Relaxed structures from a DFT study of the reaction Ru(EtCp)2 → Ru(EtCp)* + EtCp* (dissociative adsorption) on Ru(0001), with a quarter layer of O in hcp hollows (2×2)

They can include metastable forms and reference structures, such as a clean host or a free molecule. Learned potentials proposed many of the starting structures, and made any amorphous part.

A slab (C14H18O4Ru65), relaxed in r2SCAN+rVV10 with the first 32 atoms held:
101
Lattice="10.788 0 0 -5.394 9.3427 0 0 0 27.5" pbc="T T F"
Ru 0 1.557 6
Ru 2.697 1.557 6
Ru 5.394 1.557 6
Ru 8.091 1.557 6
Ru -1.348 3.893 6
Ru 1.349 3.893 6
Ru 4.046 3.893 6
Ru 6.743 3.893 6
Ru -2.697 6.229 6
Ru 0 6.229 6
Ru 2.697 6.229 6
Ru 5.394 6.229 6
Ru -4.045 8.564 6
Ru -1.348 8.564 6
Ru 1.349 8.564 6
Ru 4.046 8.564 6
Ru 1.349 0.779 8.126
Ru 4.045 0.779 8.126
Ru 6.743 0.779 8.126
Ru 9.44 0.779 8.126
Ru 0 3.114 8.126
Ru 2.697 3.114 8.126
Ru 5.394 3.114 8.126
Ru 8.091 3.114 8.126
Ru -1.348 5.45 8.126
Ru 1.349 5.45 8.126
Ru 4.046 5.45 8.126
Ru 6.743 5.45 8.126
Ru -2.697 7.786 8.126
Ru 0 7.786 8.126
Ru 2.697 7.786 8.126
Ru 5.394 7.786 8.126
Ru 0 1.557 10.219
Ru 5.383 1.561 10.225
Ru -2.715 6.227 10.217
Ru 2.698 6.232 10.212
Ru 2.702 1.53 10.288
Ru 8.087 1.535 10.27
Ru -1.333 3.902 10.256
Ru 1.326 3.903 10.258
Ru 4.063 3.907 10.273
Ru 6.718 3.911 10.276
Ru 0.002 6.213 10.255
Ru 5.394 6.217 10.283
Ru -4.046 8.58 10.254
Ru -1.373 8.581 10.278
Ru 1.357 8.581 10.269
Ru 4.038 8.569 10.295
Ru 2.695 3.108 12.273
Ru 8.086 3.118 12.27
Ru -0.006 3.226 12.34
Ru -1.254 5.399 12.337
Ru 1.265 5.393 12.328
Ru -0.043 7.77 12.308
Ru -2.712 7.859 12.334
Ru 2.672 7.885 12.339
Ru 3.951 0.705 12.449
Ru 6.81 0.749 12.355
Ru 9.336 0.748 12.36
Ru 1.397 0.761 12.358
Ru 5.393 3.216 12.357
Ru 4.109 5.402 12.353
Ru 6.665 5.393 12.383
Ru 5.389 7.774 12.439
O -0.052 1.636 13.491
O 5.408 1.615 13.503
O -2.582 6.221 13.549
O 2.652 6.211 13.47
H 0.366 0.117 14.704
H 1.482 7.391 14.75
C 4.942 7.432 14.686
H 3.892 7.693 14.704
Ru -1.553 7.763 14.671
C -4.821 8.401 14.679
H 4.161 4.65 14.755
H 0.64 4.926 15.087
H 5.823 0.502 15.23
H -1.826 4.458 15.333
C 0.605 7.615 15.333
C 5.447 6.237 15.373
C -3.657 7.864 15.419
H 6.251 3.569 15.616
C 0.071 8.904 15.618
C 4.645 5.014 15.675
C 6.703 6.516 15.814
C 0.104 5.166 16.013
C -0.173 6.634 16.027
H -0.822 3.217 16.083
C -1.118 4.266 16.143
H -3.438 8.538 16.249
C 5.44 3.871 16.286
H 3.806 5.297 16.326
H 4.801 3.001 16.444
H 7.32 5.817 16.358
C -1.018 8.738 16.517
H 0.808 4.957 16.829
C -1.161 7.334 16.781
H 3.787 0.194 16.942
H -1.635 4.415 17.094
H 5.879 4.15 17.247
H -1.899 6.885 17.426

A slab (C14H18O4Ru65), relaxed in r2SCAN+rVV10 with the first 32 atoms held:
101
Lattice="10.788 0 0 -5.394 9.3427 0 0 0 27.5" pbc="T T F"
Ru 0 1.557 6
Ru 2.697 1.557 6
Ru 5.394 1.557 6
Ru 8.091 1.557 6
Ru -1.348 3.893 6
Ru 1.349 3.893 6
Ru 4.046 3.893 6
Ru 6.743 3.893 6
Ru -2.697 6.229 6
Ru 0 6.229 6
Ru 2.697 6.229 6
Ru 5.394 6.229 6
Ru -4.045 8.564 6
Ru -1.348 8.564 6
Ru 1.349 8.564 6
Ru 4.046 8.564 6
Ru 1.349 0.779 8.126
Ru 4.045 0.779 8.126
Ru 6.743 0.779 8.126
Ru 9.44 0.779 8.126
Ru 0 3.114 8.126
Ru 2.697 3.114 8.126
Ru 5.394 3.114 8.126
Ru 8.091 3.114 8.126
Ru -1.348 5.45 8.126
Ru 1.349 5.45 8.126
Ru 4.046 5.45 8.126
Ru 6.743 5.45 8.126
Ru -2.697 7.786 8.126
Ru 0 7.786 8.126
Ru 2.697 7.786 8.126
Ru 5.394 7.786 8.126
Ru 0 1.562 10.222
Ru 5.383 1.554 10.223
Ru -2.712 6.234 10.231
Ru 2.693 6.23 10.213
Ru -4.038 8.582 10.235
Ru 2.688 1.531 10.275
Ru 8.081 1.53 10.271
Ru -1.333 3.903 10.251
Ru 1.322 3.906 10.254
Ru 4.064 3.903 10.269
Ru 6.711 3.896 10.265
Ru -0.009 6.211 10.265
Ru 5.383 6.216 10.277
Ru -1.385 8.564 10.288
Ru 1.364 8.58 10.266
Ru 4.039 8.566 10.289
Ru 2.69 3.111 12.266
Ru 8.09 3.121 12.265
Ru 0.003 3.231 12.338
Ru 1.294 5.399 12.333
Ru 6.631 5.366 12.348
Ru -0.037 7.778 12.301
Ru 2.687 7.885 12.341
Ru 3.967 0.747 12.38
Ru 6.814 0.735 12.362
Ru 9.344 0.748 12.351
Ru 1.427 0.764 12.363
Ru 5.389 3.195 12.365
Ru -1.245 5.408 12.389
Ru 4.112 5.397 12.358
Ru 5.419 7.766 12.4
Ru -2.68 7.875 12.425
O -0.068 1.632 13.481
O 5.398 1.563 13.52
O -2.703 6.107 13.53
O 2.687 6.244 13.484
H 0.76 0.187 14.599
C 5.164 7.579 14.648
C -4.504 8.456 14.574
Ru -1.388 7.18 14.665
H 4.144 7.947 14.686
H 1.405 8.142 14.721
H 4.223 4.882 14.863
H 1.042 5.487 15.077
H -2.124 4.054 15.306
C 0.644 7.677 15.33
H -0.456 3.496 15.383
C -3.405 7.887 15.394
C 0.458 6.271 15.536
C 5.562 6.421 15.454
C 4.674 5.269 15.788
H 6.166 3.709 15.883
C 6.816 6.651 15.936
C -1.339 3.712 15.988
C -0.31 8.371 16.128
H -3.024 8.648 16.074
H 4.98 0.101 16.197
H 9.124 2.776 16.446
H 3.821 5.639 16.373
C 5.364 4.119 16.504
C -0.586 6.079 16.491
H -3.438 5.968 16.581
H 4.656 3.314 16.704
C -1.045 7.372 16.849
C -1.05 4.77 17.048
H 5.796 4.432 17.458
H -1.856 7.561 17.537
H -0.274 4.4 17.729
H -1.934 4.94 17.668

A slab (C14H18O4Ru65), relaxed in r2SCAN+rVV10 with the first 32 atoms held:
101
Lattice="10.788 0 0 -5.394 9.3427 0 0 0 27.5" pbc="T T F"
Ru 0 1.557 6
Ru 2.697 1.557 6
Ru 5.394 1.557 6
Ru 8.091 1.557 6
Ru -1.348 3.893 6
Ru 1.349 3.893 6
Ru 4.046 3.893 6
Ru 6.743 3.893 6
Ru -2.697 6.229 6
Ru 0 6.229 6
Ru 2.697 6.229 6
Ru 5.394 6.229 6
Ru -4.045 8.564 6
Ru -1.348 8.564 6
Ru 1.349 8.564 6
Ru 4.046 8.564 6
Ru 1.349 0.779 8.126
Ru 4.045 0.779 8.126
Ru 6.743 0.779 8.126
Ru 9.44 0.779 8.126
Ru 0 3.114 8.126
Ru 2.697 3.114 8.126
Ru 5.394 3.114 8.126
Ru 8.091 3.114 8.126
Ru -1.348 5.45 8.126
Ru 1.349 5.45 8.126
Ru 4.046 5.45 8.126
Ru 6.743 5.45 8.126
Ru -2.697 7.786 8.126
Ru 0 7.786 8.126
Ru 2.697 7.786 8.126
Ru 5.394 7.786 8.126
Ru -0.003 1.564 10.228
Ru 5.389 1.559 10.214
Ru -2.702 6.236 10.228
Ru 0 6.212 10.245
Ru 2.692 6.224 10.218
Ru 2.693 1.531 10.269
Ru 8.095 1.543 10.284
Ru -1.335 3.914 10.295
Ru 1.321 3.895 10.276
Ru 4.064 3.91 10.269
Ru 6.723 3.902 10.272
Ru 5.386 6.202 10.268
Ru -4.031 8.578 10.27
Ru -1.369 8.573 10.257
Ru 1.364 8.574 10.264
Ru 4.023 8.576 10.273
Ru 3.964 0.741 12.347
Ru 6.818 0.729 12.338
Ru 2.696 3.111 12.273
Ru 8.096 3.15 12.336
Ru 5.381 3.207 12.344
Ru 1.3 5.404 12.343
Ru -0.021 7.763 12.302
Ru 5.393 7.783 12.274
Ru 1.438 0.722 12.358
Ru 9.363 0.721 12.358
Ru -0.003 3.217 12.41
Ru -1.273 5.417 12.37
Ru 4.12 5.405 12.366
Ru 6.646 5.405 12.363
Ru -2.711 7.88 12.376
Ru 2.705 7.877 12.358
O 0.025 1.52 13.485
O 5.402 1.56 13.483
O 2.705 6.237 13.513
O -2.746 6.178 13.584
H 7.399 2.046 14.476
C -0.035 7.64 14.472
H 0.977 8.053 14.585
H 4.137 0.169 14.819
H 5.332 3.771 14.811
Ru -1.921 4.721 14.885
C -1.103 8.467 15.054
C 7.857 2.757 15.152
C -0.138 6.346 15.202
H -0.798 2.056 15.276
H 0.717 5.691 15.302
H -4.249 8.925 15.272
H 5.881 6.159 15.456
C 9.211 2.709 15.635
C 5.676 4.038 15.817
H 2.16 0.865 15.919
C 7.131 3.726 15.924
H 4.25 5.658 15.905
C -1.79 7.784 16.013
C 5.31 5.487 16.103
C -1.154 6.488 16.167
C -3.805 9.316 16.192
H 5.138 3.363 16.496
C -1.47 3.644 16.692
H 0.778 0.284 16.855
C 8.031 4.259 16.88
C -2.928 8.262 16.857
H 5.508 5.761 17.142
H -1.133 6.007 17.133
H -3.545 7.401 17.133
H -0.576 3.838 17.266
H 7.777 5.003 17.618
H -2.532 8.656 17.803

A slab (C14H18O4Ru65), relaxed in r2SCAN+rVV10 with the first 32 atoms held:
101
Lattice="10.788 0 0 -5.394 9.3427 0 0 0 27.5" pbc="T T F"
Ru 0 1.557 6
Ru 2.697 1.557 6
Ru 5.394 1.557 6
Ru 8.091 1.557 6
Ru -1.348 3.893 6
Ru 1.348 3.893 6
Ru 4.045 3.893 6
Ru 6.743 3.893 6
Ru -2.697 6.228 6
Ru 0 6.228 6
Ru 2.697 6.228 6
Ru 5.394 6.228 6
Ru -4.045 8.564 6
Ru -1.348 8.564 6
Ru 1.348 8.564 6
Ru 4.045 8.564 6
Ru 1.348 0.779 8.126
Ru 4.045 0.779 8.126
Ru 6.743 0.779 8.126
Ru 9.44 0.779 8.126
Ru 0 3.114 8.126
Ru 2.697 3.114 8.126
Ru 5.394 3.114 8.126
Ru 8.091 3.114 8.126
Ru -1.348 5.45 8.126
Ru 1.348 5.45 8.126
Ru 4.045 5.45 8.126
Ru 6.743 5.45 8.126
Ru -2.697 7.786 8.126
Ru 0 7.786 8.126
Ru 2.697 7.786 8.126
Ru 5.394 7.786 8.126
Ru -0.005 1.561 10.217
Ru 5.39 1.561 10.216
Ru -2.702 6.231 10.218
Ru 2.692 6.232 10.221
Ru 2.695 1.531 10.275
Ru 8.084 1.531 10.274
Ru -1.326 3.911 10.275
Ru 1.321 3.908 10.276
Ru 4.067 3.91 10.281
Ru 6.715 3.906 10.275
Ru -0.005 6.2 10.276
Ru 5.388 6.206 10.28
Ru -4.023 8.58 10.277
Ru -1.374 8.579 10.276
Ru 1.37 8.582 10.278
Ru 4.02 8.576 10.278
Ru 2.693 3.113 12.278
Ru 8.088 3.117 12.272
Ru -0.004 7.787 12.276
Ru 5.39 7.79 12.322
Ru 1.432 0.749 12.356
Ru 3.968 0.734 12.37
Ru 6.817 0.739 12.371
Ru 9.351 0.749 12.354
Ru -0.005 3.21 12.37
Ru 5.392 3.208 12.374
Ru -1.276 5.407 12.374
Ru 1.259 5.403 12.369
Ru 4.115 5.394 12.37
Ru 6.671 5.396 12.358
Ru -2.682 7.879 12.363
Ru 2.68 7.882 12.367
O -0.001 1.56 13.502
O 5.386 1.559 13.516
O -2.701 6.237 13.512
O 2.681 6.227 13.49
H -4.619 8.229 14.222
C 5.285 7.764 14.716
H 9.356 0.204 15.114
H 6.027 5.682 15.148
H 3.119 2.415 15.161
H 1.079 8.361 15.284
C 4.23 8.526 15.345
H 1.461 1.852 15.42
C 5.327 6.475 15.365
H -2.231 9.305 15.422
C 2.444 1.945 15.885
H 1.057 6.696 15.865
C 1.082 7.739 16.186
C 2.99 0.588 16.307
C 4.261 6.433 16.303
C 3.578 7.69 16.294
H 2.356 2.622 16.739
H 0.171 7.955 16.747
H 3.978 0.721 16.766
Ru 5.706 8.002 16.846
H 3.999 5.588 16.922
C 2.327 8.026 17.036
H -2.331 7.157 17.308
H 2.343 9.082 17.319
C -3.269 9.19 17.28
C -3.086 7.828 17.692
H 0.624 1.367 17.943
C 1.022 0.368 18.027
H 2.287 7.447 17.963
C -4.057 7.52 18.693
C -4.861 8.685 18.893
H 6.625 6.579 19.208
H 5.108 8.78 19.59

A slab (C14H18O4Ru65), relaxed in r2SCAN+rVV10 with the first 32 atoms held:
101
Lattice="10.788 0 0 -5.394 9.3427 0 0 0 27.5" pbc="T T F"
Ru 0 1.557 6
Ru 2.697 1.557 6
Ru 5.394 1.557 6
Ru 8.091 1.557 6
Ru -1.348 3.893 6
Ru 1.349 3.893 6
Ru 4.046 3.893 6
Ru 6.743 3.893 6
Ru -2.697 6.229 6
Ru 0 6.229 6
Ru 2.697 6.229 6
Ru 5.394 6.229 6
Ru -4.045 8.564 6
Ru -1.348 8.564 6
Ru 1.349 8.564 6
Ru 4.046 8.564 6
Ru 1.349 0.779 8.126
Ru 4.045 0.779 8.126
Ru 6.743 0.779 8.126
Ru 9.44 0.779 8.126
Ru 0 3.114 8.126
Ru 2.697 3.114 8.126
Ru 5.394 3.114 8.126
Ru 8.091 3.114 8.126
Ru -1.348 5.45 8.126
Ru 1.349 5.45 8.126
Ru 4.046 5.45 8.126
Ru 6.743 5.45 8.126
Ru -2.697 7.786 8.126
Ru 0 7.786 8.126
Ru 2.697 7.786 8.126
Ru 5.394 7.786 8.126
Ru 0.001 1.56 10.22
Ru 5.39 1.563 10.225
Ru -1.326 3.895 10.243
Ru -2.71 6.219 10.227
Ru 2.695 6.229 10.238
Ru -4.045 8.587 10.248
Ru 1.371 8.588 10.239
Ru 2.697 1.534 10.284
Ru 8.088 1.534 10.273
Ru 1.327 3.902 10.275
Ru 4.054 3.913 10.282
Ru 6.718 3.897 10.254
Ru -0.014 6.204 10.264
Ru 5.377 6.209 10.273
Ru -1.37 8.578 10.268
Ru 4.022 8.576 10.272
Ru 2.701 3.122 12.288
Ru 8.096 3.119 12.262
Ru 5.404 3.186 12.347
Ru 6.693 5.382 12.324
Ru -0.019 7.778 12.293
Ru 5.405 7.777 12.314
Ru -2.698 7.883 12.34
Ru 3.957 0.733 12.394
Ru 6.813 0.738 12.36
Ru 9.356 0.743 12.363
Ru 1.418 0.753 12.362
Ru 0 3.194 12.362
Ru -1.273 5.39 12.377
Ru 1.248 5.391 12.358
Ru 2.669 7.89 12.352
Ru 4.151 5.415 12.481
O -0.011 1.557 13.52
O 5.389 1.564 13.51
O 2.599 6.256 13.459
O -2.664 6.252 13.577
Ru -1.141 7.178 14.48
C 5.621 7.413 14.505
H -4.133 7.745 14.586
H 6.042 5.207 14.72
C 5.291 5.991 14.711
H -2.461 4.314 15.243
C 4.627 8.147 15.231
H 4.891 3.203 15.338
H 4.602 9.226 15.304
H 2.71 4.414 15.351
H 0.933 9.014 15.406
H 1.389 6.351 15.471
C 4.166 5.933 15.575
C 0.497 6.849 15.815
C 0.256 8.255 15.77
H -0.068 4.211 15.924
C 3.775 7.256 15.868
C 3.492 4.699 16.072
H 3.82 0.087 16.3
C 4.428 3.513 16.278
C -2.189 4.155 16.291
C -0.67 6.188 16.345
C -1.072 8.475 16.251
H 8.567 3.083 16.489
H 2.941 7.529 16.499
C -0.798 4.714 16.567
C -1.626 7.218 16.63
H 3.876 2.654 16.665
H 7.838 4.634 16.913
H 5.222 3.755 16.987
H 2.966 4.939 17.002
H -2.636 7.066 16.983
H -0.507 4.488 17.602

A slab (C14H18O4Ru65), relaxed in r2SCAN+rVV10 with the first 32 atoms held:
101
Lattice="10.788 0 0 -5.394 9.3427 0 0 0 27.5" pbc="T T F"
Ru 0 1.557 6
Ru 2.697 1.557 6
Ru 5.394 1.557 6
Ru 8.091 1.557 6
Ru -1.348 3.893 6
Ru 1.349 3.893 6
Ru 4.046 3.893 6
Ru 6.743 3.893 6
Ru -2.697 6.229 6
Ru 0 6.229 6
Ru 2.697 6.229 6
Ru 5.394 6.229 6
Ru -4.045 8.564 6
Ru -1.348 8.564 6
Ru 1.349 8.564 6
Ru 4.046 8.564 6
Ru 1.349 0.779 8.126
Ru 4.045 0.779 8.126
Ru 6.743 0.779 8.126
Ru 9.44 0.779 8.126
Ru 0 3.114 8.126
Ru 2.697 3.114 8.126
Ru 5.394 3.114 8.126
Ru 8.091 3.114 8.126
Ru -1.348 5.45 8.126
Ru 1.349 5.45 8.126
Ru 4.046 5.45 8.126
Ru 6.743 5.45 8.126
Ru -2.697 7.786 8.126
Ru 0 7.786 8.126
Ru 2.697 7.786 8.126
Ru 5.394 7.786 8.126
Ru 0.001 1.561 10.22
Ru 5.389 1.563 10.226
Ru -1.325 3.898 10.247
Ru -2.71 6.217 10.229
Ru 2.696 6.228 10.236
Ru -4.046 8.588 10.245
Ru 1.373 8.589 10.237
Ru 2.697 1.533 10.285
Ru 8.089 1.533 10.271
Ru 1.327 3.902 10.276
Ru 4.053 3.913 10.281
Ru 6.718 3.898 10.254
Ru -0.013 6.202 10.264
Ru 5.377 6.207 10.275
Ru -1.372 8.578 10.264
Ru 4.023 8.576 10.272
Ru 2.701 3.12 12.288
Ru 8.096 3.119 12.26
Ru 5.403 3.186 12.345
Ru 6.698 5.383 12.329
Ru -0.012 7.781 12.281
Ru 5.403 7.774 12.315
Ru -2.704 7.872 12.337
Ru 2.67 7.889 12.347
Ru 3.955 0.727 12.395
Ru 6.816 0.739 12.359
Ru 9.357 0.742 12.362
Ru 1.416 0.751 12.363
Ru 0 3.195 12.364
Ru -1.27 5.398 12.386
Ru 1.25 5.391 12.359
Ru 4.149 5.414 12.488
O -0.013 1.554 13.52
O 5.39 1.566 13.507
O 2.588 6.262 13.463
O -2.653 6.254 13.602
Ru -1.168 7.284 14.472
C 5.583 7.373 14.512
H -4.176 7.722 14.587
H 6.05 5.176 14.702
C 5.277 5.941 14.687
H -1.781 4.213 15.236
C 4.578 8.076 15.25
H 1.366 8.552 15.193
H 2.739 4.294 15.296
H 4.532 9.153 15.34
H 4.937 3.123 15.367
C 4.152 5.85 15.552
C 0.477 8.133 15.64
H 4.493 0.541 15.714
H 0.999 5.973 15.861
C 3.739 7.157 15.869
C -0.729 8.838 15.92
C 3.493 4.605 16.038
C 0.28 6.765 16.006
H -0.303 3.935 16.148
C -1.376 4.116 16.247
C 4.45 3.444 16.29
C -1.041 6.619 16.549
H 2.895 7.395 16.501
C -1.659 7.913 16.495
H 3.908 2.587 16.694
H -1.821 3.233 16.71
H -2.668 8.14 16.808
H 5.225 3.724 17.008
H 2.936 4.841 16.951
C -1.671 5.365 17.072
H -2.752 5.523 17.131
H -1.328 5.214 18.104

A slab (C14H18O4Ru65), relaxed in r2SCAN+rVV10 with the first 32 atoms held:
101
Lattice="10.788 0 0 -5.394 9.3427 0 0 0 27.5" pbc="T T F"
Ru 0 1.557 6
Ru 2.697 1.557 6
Ru 5.394 1.557 6
Ru 8.091 1.557 6
Ru -1.348 3.893 6
Ru 1.349 3.893 6
Ru 4.046 3.893 6
Ru 6.743 3.893 6
Ru -2.697 6.229 6
Ru 0 6.229 6
Ru 2.697 6.229 6
Ru 5.394 6.229 6
Ru -4.045 8.564 6
Ru -1.348 8.564 6
Ru 1.349 8.564 6
Ru 4.046 8.564 6
Ru 1.349 0.779 8.126
Ru 4.045 0.779 8.126
Ru 6.743 0.779 8.126
Ru 9.44 0.779 8.126
Ru 0 3.114 8.126
Ru 2.697 3.114 8.126
Ru 5.394 3.114 8.126
Ru 8.091 3.114 8.126
Ru -1.348 5.45 8.126
Ru 1.349 5.45 8.126
Ru 4.046 5.45 8.126
Ru 6.743 5.45 8.126
Ru -2.697 7.786 8.126
Ru 0 7.786 8.126
Ru 2.697 7.786 8.126
Ru 5.394 7.786 8.126
Ru 0.001 1.56 10.22
Ru 5.39 1.564 10.225
Ru -1.326 3.894 10.242
Ru -2.711 6.219 10.229
Ru 2.695 6.229 10.237
Ru 1.371 8.588 10.239
Ru 2.696 1.533 10.284
Ru 8.087 1.532 10.273
Ru 1.326 3.902 10.274
Ru 4.054 3.913 10.279
Ru 6.719 3.897 10.251
Ru -0.014 6.205 10.264
Ru 5.377 6.209 10.273
Ru -4.044 8.587 10.25
Ru -1.37 8.578 10.269
Ru 4.022 8.577 10.273
Ru 2.7 3.122 12.286
Ru 8.096 3.119 12.26
Ru 5.403 3.182 12.343
Ru 6.691 5.382 12.325
Ru -0.019 7.779 12.293
Ru 5.406 7.777 12.317
Ru -2.695 7.886 12.343
Ru 2.669 7.891 12.35
Ru 3.958 0.736 12.394
Ru 6.811 0.738 12.364
Ru 9.356 0.743 12.364
Ru 1.417 0.753 12.363
Ru 0 3.191 12.363
Ru -1.272 5.389 12.373
Ru 1.247 5.391 12.357
Ru 4.15 5.413 12.473
O -0.014 1.554 13.523
O 5.385 1.572 13.516
O 2.602 6.258 13.454
O -2.656 6.253 13.575
Ru -1.123 7.155 14.483
C 5.631 7.386 14.511
H -4.131 7.741 14.587
H 6.093 5.179 14.669
C 5.327 5.953 14.661
H -2.378 4.249 15.188
H 2.69 4.371 15.283
C 4.629 8.068 15.272
H 1.414 6.326 15.438
H 0.952 8.987 15.411
H 4.576 9.144 15.38
C 4.202 5.836 15.519
H 4.25 3.726 15.726
C 0.525 6.817 15.799
C 0.28 8.223 15.773
H 0 4.179 15.909
C 3.562 4.553 15.932
C 3.796 7.139 15.879
C -2.125 4.091 16.241
H 3.846 0.043 16.337
C -0.633 6.146 16.334
C -1.044 8.433 16.271
H 8.645 3.017 16.433
C -0.747 4.669 16.544
H 2.962 7.382 16.521
C -1.59 7.169 16.639
H 7.884 4.555 16.851
H -2.597 7.01 16.999
C 3.109 4.529 17.39
H 2.653 3.567 17.633
H -0.468 4.44 17.581
H 2.368 5.306 17.59
H 3.951 4.689 18.066

A slab (C14H18O4Ru65), relaxed in r2SCAN+rVV10 with the first 32 atoms held:
101
Lattice="10.788 0 0 -5.394 9.3427 0 0 0 27.5" pbc="T T F"
Ru 0 1.557 6
Ru 2.697 1.557 6
Ru 5.394 1.557 6
Ru 8.091 1.557 6
Ru -1.348 3.893 6
Ru 1.348 3.893 6
Ru 4.045 3.893 6
Ru 6.743 3.893 6
Ru -2.697 6.228 6
Ru 0 6.228 6
Ru 2.697 6.228 6
Ru 5.394 6.228 6
Ru -4.045 8.564 6
Ru -1.348 8.564 6
Ru 1.348 8.564 6
Ru 4.045 8.564 6
Ru 1.348 0.779 8.126
Ru 4.045 0.779 8.126
Ru 6.743 0.779 8.126
Ru 9.44 0.779 8.126
Ru 0 3.114 8.126
Ru 2.697 3.114 8.126
Ru 5.394 3.114 8.126
Ru 8.091 3.114 8.126
Ru -1.348 5.45 8.126
Ru 1.348 5.45 8.126
Ru 4.045 5.45 8.126
Ru 6.743 5.45 8.126
Ru -2.697 7.786 8.126
Ru 0 7.786 8.126
Ru 2.697 7.786 8.126
Ru 5.394 7.786 8.126
Ru 8.057 1.545 10.21
Ru 0.038 1.58 10.193
Ru 5.382 1.55 10.236
Ru -1.311 3.913 10.248
Ru 6.718 3.906 10.243
Ru -2.694 6.24 10.233
Ru 2.693 6.223 10.209
Ru 4.037 8.528 10.222
Ru 2.694 1.515 10.3
Ru 1.329 3.898 10.278
Ru 4.059 3.909 10.26
Ru 0.007 6.21 10.278
Ru 5.388 6.218 10.267
Ru -4.01 8.581 10.29
Ru -1.369 8.584 10.299
Ru 1.369 8.579 10.28
Ru 9.398 0.743 12.173
Ru 8.102 3.113 12.236
Ru 2.696 3.127 12.294
Ru 5.411 3.239 12.322
Ru -1.254 5.378 12.346
Ru 6.642 5.384 12.329
Ru 0.032 7.78 12.289
Ru 5.377 7.799 12.299
Ru 6.882 0.741 12.393
Ru -0.011 3.198 12.365
Ru 1.271 5.401 12.369
Ru 4.118 5.409 12.359
Ru 2.721 7.877 12.4
Ru 1.375 0.749 12.504
Ru 4.059 0.772 12.571
Ru -2.675 7.775 12.565
O 5.609 1.736 13.519
O -2.723 5.942 13.52
O 2.685 6.183 13.529
O -0.265 1.583 13.583
Ru 8.948 0.183 14.46
C 1.862 0.429 14.577
C -1.924 8.08 14.639
C -3.329 8.326 14.61
C 4.15 0.017 14.661
C 3.178 1.064 14.652
H 2.627 3.138 14.675
H -4.088 7.619 14.926
H 5.171 0.128 14.987
H -1.921 3.339 15.013
H -1.46 7.158 14.961
H 1.023 0.879 15.092
H 4.323 2.832 15.061
C 3.315 2.45 15.212
H 1.409 7.829 15.353
C 2.207 8.451 15.728
H 3.916 7.008 15.82
H 6.674 1.151 15.919
C 3.546 8.008 15.989
C 7.531 0.507 16.051
H 7.462 3.362 16.084
C 8.552 3.418 16.058
H -1.945 4.407 16.415
C 8.815 0.932 16.512
C 4.284 9.127 16.482
C 2.961 2.495 16.702
H -0.497 2.412 16.839
H 5.329 9.123 16.756
H 1.945 2.142 16.883
C 9.202 2.324 16.901
H 3.041 3.514 17.084
H 3.644 1.859 17.271
H 8.943 2.47 17.958
